Relaxed structures from a DFT study of SiHBr adsorbed on Si-terminated Mo3Si(110)

They can include metastable forms and reference structures, such as a clean host or a free molecule. Learned potentials proposed many of the starting structures, and made any amorphous part.

A slab (BrHMo48Si25), relaxed in rev-vdW-DF2 with the first 32 atoms held:
75
Lattice="11.9807 0 0 -3.9936 11.2955 0 0 0 22.5" pbc="T T F"
Si 5.99 0 6
Si 9.984 1.412 6
Si 1.997 2.824 6
Si 5.99 4.236 6
Si -1.997 5.648 6
Si 1.997 7.06 6
Si 5.99 8.472 6
Si -1.997 9.884 6
Mo 0.499 0.706 6.865
Mo 3.494 0.706 6.865
Mo -0.499 3.53 6.865
Mo 8.486 3.53 6.865
Mo 4.493 6.354 6.865
Mo 7.488 6.354 6.865
Mo 0.499 9.178 6.865
Mo 3.494 9.178 6.865
Mo 7.987 0.706 7.729
Mo 5.99 2.118 7.729
Mo 3.994 3.53 7.729
Mo 1.997 4.942 7.729
Mo 0 6.354 7.729
Mo -1.997 7.766 7.729
Mo 7.987 9.178 7.729
Mo 5.99 10.589 7.729
Mo 1.498 2.118 8.594
Mo 10.483 2.118 8.594
Mo 6.489 4.942 8.594
Mo 9.485 4.942 8.594
Mo 2.496 7.766 8.594
Mo 5.491 7.766 8.594
Mo -1.498 10.589 8.594
Mo 1.498 10.589 8.594
Si 0.004 0.009 9.43
Si 3.979 1.408 9.44
Si 7.99 2.84 9.439
Si -0.002 4.229 9.433
Si 3.989 5.652 9.43
Si 7.983 7.04 9.443
Si 0.01 8.476 9.437
Si 3.987 9.873 9.427
Mo 9.421 0.62 10.317
Mo 6.547 0.799 10.317
Mo 5.41 3.466 10.321
Mo 2.526 3.619 10.35
Mo 1.447 6.264 10.322
Mo -1.415 6.413 10.327
Mo -2.556 9.085 10.314
Mo 6.552 9.261 10.317
Mo 1.982 0.672 11.141
Mo -0.013 2.108 11.147
Mo 3.998 7.77 11.149
Mo 2.009 9.195 11.141
Mo 9.975 3.518 11.165
Mo 7.984 4.936 11.164
Mo 5.993 6.354 11.167
Mo 0.001 10.586 11.154
Mo 4.451 2.03 12.086
Mo 7.524 2.188 12.114
Mo 8.453 7.697 12.113
Mo -0.433 7.849 12.092
Mo 4.448 10.524 12.103
Mo 7.531 10.646 12.108
Mo 0.409 4.808 12.221
Mo 3.574 5.106 12.182
Si 6.039 0.064 12.688
Si 9.935 1.342 12.687
Si 2.037 2.76 12.698
Si 5.939 4.172 12.71
Si -1.954 5.714 12.704
Si 1.939 7.053 12.679
Si 6.039 8.534 12.685
Si -2.04 9.807 12.687
H 0.481 4.949 14.047
Si 2.16 4.691 14.127
Br 2.12 4.533 16.356

A slab (BrHMo48Si25), relaxed in rev-vdW-DF2 with the first 32 atoms held:
75
Lattice="11.9807 0 0 -3.9936 11.2955 0 0 0 22.5" pbc="T T F"
Si 5.99 0 6
Si 9.984 1.412 6
Si 1.997 2.824 6
Si 5.99 4.236 6
Si -1.997 5.648 6
Si 1.997 7.06 6
Si 5.99 8.472 6
Si -1.997 9.884 6
Mo 0.499 0.706 6.865
Mo 3.494 0.706 6.865
Mo -0.499 3.53 6.865
Mo 8.486 3.53 6.865
Mo 4.493 6.354 6.865
Mo 7.488 6.354 6.865
Mo 0.499 9.178 6.865
Mo 3.494 9.178 6.865
Mo 7.987 0.706 7.729
Mo 5.99 2.118 7.729
Mo 3.994 3.53 7.729
Mo 1.997 4.942 7.729
Mo 0 6.354 7.729
Mo -1.997 7.766 7.729
Mo 7.987 9.178 7.729
Mo 5.99 10.589 7.729
Mo 1.498 2.118 8.594
Mo 10.483 2.118 8.594
Mo 6.489 4.942 8.594
Mo 9.485 4.942 8.594
Mo 2.496 7.766 8.594
Mo 5.491 7.766 8.594
Mo -1.498 10.589 8.594
Mo 1.498 10.589 8.594
Si 0.008 0.005 9.428
Si 3.983 1.411 9.446
Si 7.989 2.836 9.438
Si 0 4.222 9.435
Si 3.998 5.646 9.428
Si 7.98 7.049 9.43
Si 0.012 8.482 9.44
Si 3.978 9.872 9.44
Mo 9.42 0.618 10.313
Mo 6.524 0.803 10.322
Mo 5.421 3.45 10.326
Mo 1.46 6.266 10.319
Mo -1.43 6.441 10.32
Mo -2.554 9.093 10.318
Mo 6.548 9.263 10.316
Mo 2.569 3.603 10.355
Mo -0.028 2.095 11.131
Mo 7.994 4.953 11.146
Mo 1.993 0.688 11.158
Mo 9.979 3.531 11.152
Mo 5.992 6.359 11.15
Mo 3.992 7.765 11.162
Mo 1.994 9.172 11.162
Mo -0.002 10.585 11.169
Mo 7.541 2.202 12.093
Mo 0.423 4.873 12.064
Mo 8.439 7.699 12.101
Mo -0.45 7.825 12.119
Mo 4.452 10.531 12.111
Mo 7.529 10.65 12.104
Mo 4.426 2.007 12.195
Mo 3.62 5.074 12.191
Si 6.054 0.056 12.684
Si 9.931 1.348 12.684
Si 1.92 2.817 12.675
Si 5.982 4.182 12.679
Si -1.957 5.713 12.69
Si 1.949 6.991 12.707
Si 6.034 8.535 12.686
Si -2.043 9.812 12.692
Si 3.037 4.049 14.347
Br 4.299 2.12 15.02
H 2.306 4.355 15.618

A slab (BrHMo48Si25), relaxed in rev-vdW-DF2 with the first 32 atoms held:
75
Lattice="11.9807 0 0 -3.9936 11.2955 0 0 0 22.5" pbc="T T F"
Si 5.99 0 6
Si 9.984 1.412 6
Si 1.997 2.824 6
Si 5.99 4.236 6
Si -1.997 5.648 6
Si 1.997 7.06 6
Si 5.99 8.472 6
Si -1.997 9.884 6
Mo 0.499 0.706 6.865
Mo 3.494 0.706 6.865
Mo -0.499 3.53 6.865
Mo 8.486 3.53 6.865
Mo 4.493 6.354 6.865
Mo 7.488 6.354 6.865
Mo 0.499 9.178 6.865
Mo 3.494 9.178 6.865
Mo 7.987 0.706 7.729
Mo 5.99 2.118 7.729
Mo 3.994 3.53 7.729
Mo 1.997 4.942 7.729
Mo 0 6.354 7.729
Mo -1.997 7.766 7.729
Mo 7.987 9.178 7.729
Mo 5.99 10.589 7.729
Mo 1.498 2.118 8.594
Mo 10.483 2.118 8.594
Mo 6.489 4.942 8.594
Mo 9.485 4.942 8.594
Mo 2.496 7.766 8.594
Mo 5.491 7.766 8.594
Mo -1.498 10.589 8.594
Mo 1.498 10.589 8.594
Si 0.004 0.007 9.447
Si 3.982 1.407 9.437
Si -0.009 4.224 9.438
Si 4.006 5.66 9.434
Si 7.979 7.061 9.43
Si 0.004 8.48 9.425
Si 3.99 9.865 9.436
Si 8.009 2.854 9.469
Mo 9.431 0.632 10.321
Mo 6.527 0.762 10.269
Mo 5.454 3.443 10.343
Mo 2.562 3.619 10.315
Mo 1.451 6.263 10.318
Mo -1.435 6.443 10.334
Mo -2.572 9.117 10.325
Mo 6.553 9.262 10.316
Mo 0.014 2.126 11.141
Mo 7.982 5.001 11.149
Mo 5.976 6.375 11.149
Mo 2.003 0.714 11.158
Mo 10.013 3.541 11.199
Mo 3.987 7.765 11.163
Mo 1.98 9.158 11.151
Mo -0.01 10.585 11.154
Mo 4.416 10.498 12.035
Mo 4.443 2.031 12.09
Mo 7.522 2.112 12.102
Mo 0.488 4.885 12.112
Mo 3.548 5.003 12.119
Mo 8.425 7.727 12.1
Mo -0.432 7.863 12.094
Mo 7.589 10.713 12.14
Si 6.02 0.033 12.667
Si 9.93 1.362 12.732
Si 2.051 2.886 12.691
Si 5.955 4.168 12.727
Si -1.915 5.772 12.716
Si 1.958 6.989 12.698
Si 6.042 8.568 12.692
Si -2.039 9.822 12.702
Si 8.524 3.912 13.435
Br 11.133 0.571 14.698
H 8.776 4.278 14.865

A slab (BrHMo48Si25), relaxed in rev-vdW-DF2 with the first 32 atoms held:
75
Lattice="11.9807 0 0 -3.9936 11.2955 0 0 0 22.5" pbc="T T F"
Si 5.99 0 6
Si 9.984 1.412 6
Si 1.997 2.824 6
Si 5.99 4.236 6
Si -1.997 5.648 6
Si 1.997 7.06 6
Si 5.99 8.472 6
Si -1.997 9.884 6
Mo 0.499 0.706 6.865
Mo 3.494 0.706 6.865
Mo -0.499 3.53 6.865
Mo 8.486 3.53 6.865
Mo 4.493 6.354 6.865
Mo 7.488 6.354 6.865
Mo 0.499 9.178 6.865
Mo 3.494 9.178 6.865
Mo 7.987 0.706 7.729
Mo 5.99 2.118 7.729
Mo 3.994 3.53 7.729
Mo 1.997 4.942 7.729
Mo 0 6.354 7.729
Mo -1.997 7.766 7.729
Mo 7.987 9.178 7.729
Mo 5.99 10.589 7.729
Mo 1.498 2.118 8.594
Mo 10.483 2.118 8.594
Mo 6.489 4.942 8.594
Mo 9.485 4.942 8.594
Mo 2.496 7.766 8.594
Mo 5.491 7.766 8.594
Mo -1.498 10.589 8.594
Mo 1.498 10.589 8.594
Si 0.018 0.004 9.441
Si 3.989 1.404 9.431
Si 7.993 2.837 9.428
Si -0.004 4.226 9.434
Si 3.999 5.666 9.442
Si 7.993 7.069 9.445
Si 0.003 8.489 9.439
Si 3.986 9.869 9.439
Mo 9.424 0.618 10.312
Mo 6.552 0.795 10.317
Mo 5.431 3.451 10.318
Mo 2.558 3.619 10.317
Mo 1.418 6.293 10.321
Mo -1.451 6.439 10.295
Mo 6.561 9.248 10.315
Mo -2.531 9.088 10.375
Mo 2.013 0.739 11.146
Mo 9.976 3.521 11.142
Mo 0.014 10.607 11.144
Mo 0 2.122 11.152
Mo 7.984 4.944 11.156
Mo 5.99 6.357 11.167
Mo 3.989 7.763 11.165
Mo 2.003 9.189 11.166
Mo 4.446 2.059 12.107
Mo 7.533 2.188 12.096
Mo 0.451 4.862 12.086
Mo 3.534 5.018 12.108
Mo 4.449 10.539 12.114
Mo 7.525 10.677 12.077
Mo 8.388 7.604 12.194
Mo -0.429 7.854 12.193
Si -1.911 5.684 12.642
Si 6.032 0.068 12.689
Si 9.938 1.355 12.682
Si 2.042 2.896 12.69
Si 5.941 4.176 12.686
Si 1.94 7.002 12.71
Si 6.022 8.561 12.683
Si -2.049 9.944 12.716
Si -1.33 8.422 14.406
Br 8.556 7.47 15.003
H -1.01 9.106 15.705
